Cubic TlNaTiF6 from first principles

This crystal was built from KNaTiF6 (F-43m; itself a randomly generated crystal) by replacing K by Tl.

Method
The geometry is from PBE (VASP, 520 eV cutoff) under symmetry constraints. Single-point runs followed with the hybrid r2SCANh (VASP). Values from the machine-learned potential PET-MAD-S 1.6 follow a separate relaxation.

Computing times, on virtual CPUs of a shared server
Method | k-points | One run
PBE (VASP) | 6×6×6 | not given
rSCAN (GPAW) | 6×6×6 | 4.1 min on 2 CPUs
r2SCANh (VASP) | 3×3×3 | not given
PET-MAD-S 1.6 | n/a | under 1 s on 1 CPU
One run is the wall time to compute the 9-atom cell from scratch, at fixed geometry with those k-points, plus any analysis of its bands, orbitals and charges, which differs between methods.

The r2SCANh k-mesh misses a band edge, which was reached by a step of 0.08 eV along the PBE bands. Spin-orbit coupling is left out of the properties listed below, though the crystal holds Tl.

Structure
The crystal is cubic (F-43m). Its primitive cell in extended XYZ format, in Å:
9
Lattice="0 -4.2619 -4.2619 -4.2619 -4.2619 0 -4.2619 0 -4.2619" pbc="T T T"
F -8.291 -6.393 -6.393
F -6.393 -6.393 -8.291
F -6.393 -4.495 -6.393
F -4.495 -6.393 -6.393
F -6.393 -6.393 -4.495
F -6.393 -8.291 -6.393
Na -2.131 -2.131 -2.131
Tl -4.262 -4.262 -4.262
Ti -6.393 -6.393 -6.393

Properties
Property | Method and value
Band gap (eV) | PBE gives 3.75, r2SCANh gives 4.83
Formation energy (eV/atom) | PBE gives −2.992, PET-MAD-S 1.6 gives −3.251
Volume per atom (Å³) | PBE gives 17.20, PET-MAD-S 1.6 gives 16.18
Mean static permittivity | PBE gives 10.0
Bulk modulus (GPa) | PBE gives 31, PET-MAD-S 1.6 gives 33

In PBE the gap is indirect; the valence edge is mainly Tl s and F p; the conduction edge is mainly Ti d.

Stability
At 0 K, PBE finds no imaginary vibration at the zone centre.